Relaxed structures: P4/nmm LaOBr(001) on P-4m2 AlInP2(100) [zincblende (110)]

4 cells of LaOBr(001) on 3 of AlInP2(100), with [110] along [001]; the film is strained by +2.4% and −2.9% in the plane and +0.9% along its normal. The learned potential PET-MAD placed the film on the substrate, for up to three pairs of terminations. DFT then relaxed up to 6 Å on each side of the interface, with the rest of the substrate held and the rest of the film rigid, and the same atoms of each slab alone.

The interface (15 Al, 24 Br, 15 In, 24 La, 24 O and 30 P atoms), relaxed in r2SCAN+rVV10:
132
Lattice="0 5.688 0 -11.9988 0 0 0 0 56" pbc="T T F"
P -8.002 1.447 7.068
P -4.002 1.447 7.068
P -0.003 1.447 7.068
Al -10.001 2.474 7.743
Al -6.002 2.474 7.743
Al -2.002 2.474 7.743
In -11.997 0.021 9.193
In -7.998 0.021 9.193
In -3.998 0.021 9.193
P -9.999 4.163 9.361
P -5.999 4.163 9.361
P -2 4.163 9.361
P -7.998 1.526 11.28
P -3.999 1.526 11.28
P 0.001 1.526 11.28
Al -9.998 2.829 11.338
Al -5.998 2.829 11.338
Al -1.999 2.829 11.338
In -7.999 0 13.309
In -4 0 13.309
In 0 0 13.309
P -9.999 4.138 13.309
P -5.999 4.138 13.309
P -2 4.138 13.309
P -7.999 1.55 15.309
P -4 1.55 15.309
P 0 1.55 15.309
Al -9.999 2.844 15.309
Al -5.999 2.844 15.309
Al -2 2.844 15.309
In -7.999 0 17.309
In -4 0 17.309
In 0 0 17.309
P -9.999 4.138 17.309
P -5.999 4.138 17.309
P -2 4.138 17.309
P -7.999 1.55 19.309
P -4 1.55 19.309
P 0 1.55 19.309
Al -9.999 2.844 19.309
Al -5.999 2.844 19.309
Al -2 2.844 19.309
P -9.998 4.119 21.311
P -6 4.125 21.304
P -2.002 4.12 21.31
In -7.998 5.684 21.3
In -4.002 5.685 21.302
In -0.001 5.671 21.286
P -0.002 1.525 23.32
P -7.998 1.565 23.32
P -4.003 1.569 23.32
Al -10.008 2.838 23.341
Al -1.994 2.843 23.343
Al -6.001 2.88 23.353
In -8.03 5.333 24.918
In -3.975 5.342 24.922
In -0.001 5.273 24.899
P -9.996 3.921 25.432
P -2.009 3.93 25.431
P -6 4.017 25.409
Br -9.018 0.063 28.447
Br -3.181 0.062 28.428
Br -0.086 2.817 28.483
Br -6.108 2.798 28.591
La -6.1 0.007 30.08
La -0.095 0.01 30.055
La -9.089 2.853 30.055
La -3.106 2.853 30.051
O -10.597 1.427 31.246
O -1.6 1.427 31.24
O -10.597 4.279 31.236
O -1.599 4.279 31.23
O -7.608 1.427 31.28
O -4.585 1.427 31.274
O -7.607 4.276 31.264
O -4.586 4.275 31.259
La -0.099 2.853 32.435
La -9.1 0.009 32.465
La -3.095 0.009 32.461
La -6.097 2.85 32.456
Br -6.097 0.008 33.957
Br -0.098 0.008 33.957
Br -9.097 2.852 33.957
Br -3.098 2.852 33.957
Br -9.097 0.009 36.011
Br -3.098 0.009 36.011
Br -6.098 2.853 36.011
Br -0.098 2.853 36.011
La -6.099 0.01 37.52
La -0.1 0.01 37.52
La -9.099 2.854 37.52
La -3.1 2.854 37.52
O -10.6 1.432 38.718
O -7.6 1.431 38.721
O -4.601 1.432 38.718
O -1.6 1.431 38.721
O -10.599 4.275 38.721
O -7.601 4.276 38.718
O -4.6 4.275 38.721
O -1.601 4.276 38.718
La -9.098 0.011 39.918
La -3.098 0.011 39.918
La -6.098 2.855 39.918
La -0.099 2.855 39.918
Br -6.097 0.008 41.428
Br -0.098 0.008 41.428
Br -9.097 2.852 41.428
Br -3.098 2.852 41.428
Br -9.097 0.009 43.482
Br -3.098 0.009 43.482
Br -6.098 2.853 43.482
Br -0.098 2.853 43.482
La -6.101 0.012 44.983
La -0.102 0.012 44.983
La -9.101 2.856 44.983
La -3.102 2.856 44.983
O -10.598 1.434 46.188
O -7.594 1.432 46.19
O -4.598 1.434 46.188
O -1.595 1.432 46.19
O -10.594 4.276 46.19
O -7.598 4.278 46.188
O -4.594 4.276 46.19
O -1.599 4.278 46.188
La -9.097 0.011 47.389
La -3.097 0.011 47.389
La -6.097 2.855 47.389
La -0.098 2.855 47.389
Br -6.098 0.009 48.99
Br -0.099 0.009 48.99
Br -9.098 2.853 48.99
Br -3.099 2.853 48.99

The strained slab of P4/nmm LaOBr(001) alone (24 Br, 24 La and 24 O atoms), relaxed in r2SCAN+rVV10:
72
Lattice="0 5.688 0 -11.9988 0 0 0 0 33.6" pbc="T T F"
Br -9.099 0.003 6.538
Br -3.099 0.003 6.538
Br -6.098 2.847 6.538
Br -0.1 2.847 6.538
La -6.098 0.003 8.135
La -0.1 0.003 8.135
La -9.099 2.848 8.135
La -3.099 2.847 8.135
O -10.598 1.425 9.332
O -7.599 1.425 9.332
O -4.599 1.425 9.332
O -1.599 1.425 9.332
O -10.599 4.269 9.332
O -7.599 4.269 9.332
O -4.599 4.269 9.332
O -1.6 4.269 9.332
La -9.099 0.004 10.531
La -3.1 0.003 10.531
La -6.099 2.847 10.531
La -0.1 2.847 10.531
Br -6.1 0.002 12.04
Br -0.1 0.002 12.04
Br -9.099 2.846 12.04
Br -3.1 2.846 12.04
Br -9.1 0.004 14.093
Br -3.1 0.004 14.093
Br -6.1 2.848 14.093
Br -0.101 2.848 14.093
La -6.102 0.004 15.602
La -0.102 0.004 15.602
La -9.101 2.848 15.602
La -3.102 2.848 15.602
O -10.603 1.426 16.8
O -7.602 1.426 16.803
O -4.603 1.426 16.8
O -1.603 1.426 16.803
O -10.602 4.27 16.803
O -7.603 4.27 16.8
O -4.602 4.27 16.803
O -1.604 4.27 16.8
La -9.1 0.006 18.001
La -3.1 0.006 18.001
La -6.1 2.85 18.001
La -0.101 2.85 18.001
Br -6.1 0.002 19.511
Br -0.1 0.002 19.511
Br -9.099 2.846 19.511
Br -3.1 2.846 19.511
Br -9.1 0.004 21.564
Br -3.1 0.004 21.564
Br -6.1 2.848 21.564
Br -0.101 2.848 21.564
La -6.104 0.006 23.066
La -0.104 0.006 23.066
La -9.103 2.85 23.066
La -3.104 2.85 23.066
O -10.6 1.428 24.271
O -7.596 1.426 24.273
O -4.601 1.428 24.271
O -1.597 1.426 24.273
O -10.596 4.27 24.273
O -7.6 4.272 24.271
O -4.596 4.27 24.273
O -1.601 4.272 24.271
La -9.099 0.005 25.471
La -3.099 0.005 25.471
La -6.099 2.849 25.471
La -0.1 2.849 25.471
Br -6.101 0.003 27.072
Br -0.101 0.003 27.072
Br -9.1 2.847 27.072
Br -3.101 2.847 27.072

The interface (15 Al, 24 Br, 15 In, 24 La, 24 O and 30 P atoms), relaxed in r2SCAN+rVV10:
132
Lattice="0 5.688 0 -11.9988 0 0 0 0 56" pbc="T T F"
P -10.004 3.938 7.039
P -6.004 3.938 7.039
P -2.005 3.938 7.039
In -8.005 5.266 7.621
In -4.005 5.266 7.621
In -0.006 5.266 7.621
Al -9.998 2.82 9.127
Al -5.999 2.82 9.127
Al -1.999 2.82 9.127
P -8 1.528 9.177
P -4 1.528 9.177
P 0 1.528 9.177
P -9.998 4.105 11.17
P -5.998 4.105 11.17
P -1.999 4.105 11.17
In -11.997 5.67 11.217
In -7.997 5.67 11.217
In -3.997 5.67 11.217
P -7.999 1.55 13.185
P -4 1.55 13.185
P 0 1.55 13.185
Al -9.999 2.844 13.185
Al -5.999 2.844 13.185
Al -2 2.844 13.185
In -7.999 0 15.185
In -4 0 15.185
In 0 0 15.185
P -9.999 4.138 15.185
P -5.999 4.138 15.185
P -2 4.138 15.185
P -7.999 1.55 17.185
P -4 1.55 17.185
P 0 1.55 17.185
Al -9.999 2.844 17.185
Al -5.999 2.844 17.185
Al -2 2.844 17.185
In -7.999 0 19.184
In -4 0 19.184
In 0 0 19.184
P -9.999 4.138 19.184
P -5.999 4.138 19.184
P -2 4.138 19.184
P -8.002 1.523 21.217
P -4.003 1.525 21.214
P -0.003 1.527 21.208
Al -9.998 2.831 21.157
Al -6.004 2.836 21.163
Al -2.006 2.828 21.153
P -2.008 4.139 23.144
P -10.007 4.164 23.139
P -6.001 4.181 23.142
In -8.009 0.032 23.311
In -3.993 0.025 23.298
In -0.016 0.008 23.275
Al -2.005 2.44 24.755
Al -10.023 2.475 24.754
Al -5.994 2.51 24.774
P -4.014 1.435 25.43
P -0.006 1.396 25.416
P -8.003 1.492 25.412
Br -5.549 2.939 28.417
Br -2.444 0.014 28.47
Br -11.447 2.95 28.498
Br -8.537 5.678 28.539
La -5.498 0.05 30.036
La -2.483 2.896 30.049
La -11.486 0.051 30.056
La -8.5 2.893 30.064
O -6.982 1.471 31.239
O -3.996 1.475 31.221
O -0.996 1.476 31.244
O -3.996 4.315 31.23
O -9.995 1.473 31.261
O -9.995 4.313 31.278
O -6.982 4.314 31.252
O -0.996 4.314 31.256
La -8.489 0.048 32.447
La -2.496 0.051 32.433
La -5.49 2.894 32.441
La -11.493 2.895 32.459
Br -11.492 0.05 33.952
Br -5.492 0.05 33.952
Br -8.492 2.894 33.952
Br -2.493 2.894 33.952
Br -8.492 0.051 36.006
Br -2.493 0.051 36.006
Br -11.492 2.895 36.006
Br -5.493 2.895 36.006
La -11.494 0.052 37.515
La -5.495 0.052 37.515
La -8.494 2.896 37.515
La -2.495 2.896 37.515
O -9.995 1.474 38.713
O -6.995 1.473 38.716
O -3.996 1.474 38.713
O -0.995 1.473 38.716
O -9.994 4.317 38.716
O -6.996 4.318 38.713
O -3.995 4.317 38.716
O -0.996 4.318 38.713
La -8.493 0.053 39.913
La -2.493 0.053 39.913
La -11.492 2.897 39.913
La -5.493 2.897 39.913
Br -11.492 0.05 41.423
Br -5.492 0.05 41.423
Br -8.492 2.894 41.423
Br -2.493 2.894 41.423
Br -8.492 0.051 43.477
Br -2.493 0.051 43.477
Br -11.492 2.895 43.477
Br -5.493 2.895 43.477
La -11.496 0.054 44.978
La -5.496 0.054 44.978
La -8.496 2.898 44.978
La -2.497 2.898 44.978
O -9.993 1.476 46.184
O -6.989 1.474 46.185
O -3.993 1.476 46.184
O -0.99 1.474 46.185
O -9.989 4.318 46.185
O -6.993 4.319 46.184
O -3.989 4.318 46.185
O -0.994 4.319 46.184
La -8.492 0.053 47.384
La -2.492 0.053 47.384
La -11.491 2.897 47.384
La -5.492 2.897 47.384
Br -11.493 0.051 48.985
Br -5.493 0.051 48.985
Br -8.493 2.895 48.985
Br -2.494 2.895 48.985
